Relaxed structures from a DFT study of the aqueous cleavage of the Si-O bond of Si(OH)2-O in the ring Si(OH)2O(SiH2O) (a cluster model of strained SiO2) by acid hydrolysis with H3O⁺; 3 further explicit waters

They can include metastable forms and fragments. Learned potentials proposed many of the starting structures.

The reactants' complex (13 H, 8 O and 2 Si atoms, charge +1, singlet), relaxed in B3LYP-D4 in a continuum of water:
23
pbc="F F F"
O -0.597 -0.782 1.825
Si 0.557 -1.371 0.873
O 0.054 -2.049 -0.495
O 1.583 -2.383 1.719
Si 2.893 -1.337 1.518
O 1.861 -0.305 0.665
O -1.077 -0.625 -2.494
O -1.108 1.634 -1.167
O 1.28 2.095 -0.473
O -2.519 0.889 0.917
H -1.352 -0.238 1.485
H -0.406 -1.549 -1.218
H 3.967 -1.903 0.686
H 3.376 -0.759 2.782
H -1.96 -0.912 -2.781
H -1.092 0.798 -1.735
H -0.526 -0.639 -3.295
H -0.13 1.836 -0.857
H -1.667 1.413 -0.355
H 1.614 1.287 -0.014
H 1.348 2.815 0.174
H -2.723 1.58 1.57
H -3.376 0.505 0.669

The products' complex (13 H, 8 O and 2 Si atoms, charge +1, singlet), relaxed in B3LYP-D4 in a continuum of water:
23
pbc="F F F"
O -0.884 2.543 -2.216
Si -0.268 1.382 -1.251
O 0.577 0.352 -2.213
O -1.424 0.438 -0.611
Si -2.524 0.039 0.52
O -1.755 -1.088 1.472
O 0.632 2.099 -0.107
O 2.005 0.497 1.642
O 0.961 -2.216 -1.312
O 0.754 -1.749 1.158
H -1.242 3.354 -1.826
H 1.311 0.703 -2.741
H -3.699 -0.57 -0.133
H -2.891 1.218 1.332
H 1.833 -2.555 -1.569
H 0.873 -1.961 0.141
H 1.128 1.549 0.546
H 1.937 0.77 2.573
H 2.958 0.471 1.451
H 0.878 -1.33 -1.74
H -2.217 -1.509 2.216
H 1.275 -0.906 1.364
H -0.219 -1.531 1.306

An intermediate (13 H, 8 O and 2 Si atoms, charge +1, singlet), relaxed in B3LYP-D4 in a continuum of water:
23
pbc="F F F"
O -0.65 1.065 2.295
Si 0.06 1.352 0.83
O -0.451 2.595 -0.132
O 1.545 2.131 1.444
Si 2.553 0.993 0.817
O 1.196 0.198 0.2
O -1.343 -2.265 0.748
O 0.51 -1.854 -1.087
O -1.338 0.351 0.087
O -1.069 -0.306 -2.526
H -0.131 1.375 3.051
H 0.121 3.376 -0.106
H 3.456 1.468 -0.249
H 3.275 0.174 1.811
H -2.141 -2.794 0.579
H 0.904 -1.042 -0.567
H -1.041 -2.519 1.636
H -0.051 -1.411 -1.797
H -0.157 -2.234 -0.438
H -1.443 -0.572 0.445
H -1.328 0.25 -0.903
H -1.841 -0.651 -3.004
H -0.64 0.319 -3.134

An intermediate (13 H, 8 O and 2 Si atoms, charge +1, singlet), relaxed in B3LYP-D4 in a continuum of water:
23
pbc="F F F"
O 0.683 -0.78 -1.894
Si -0.447 -0.004 -0.984
O -0.311 -0.254 0.704
O -1.765 -1.163 -1.149
Si -2.834 0.003 -1.638
O -1.594 1.131 -1.505
O -1.743 -1.925 1.957
O 1.556 0.474 2.185
O 3.179 1.023 0.007
O 0.761 1.394 -0.859
H 0.41 -1.656 -2.206
H 0.466 0.096 1.334
H -3.325 -0.152 -3.022
H -3.943 0.258 -0.697
H -1.205 -2.528 2.497
H -0.896 -0.96 1.186
H -2.233 -2.499 1.346
H 1.355 1.284 2.682
H 2.285 0.713 1.568
H 3.775 1.786 -0.067
H 1.727 1.253 -0.577
H 0.443 2.23 -0.478
H 3.656 0.276 -0.391
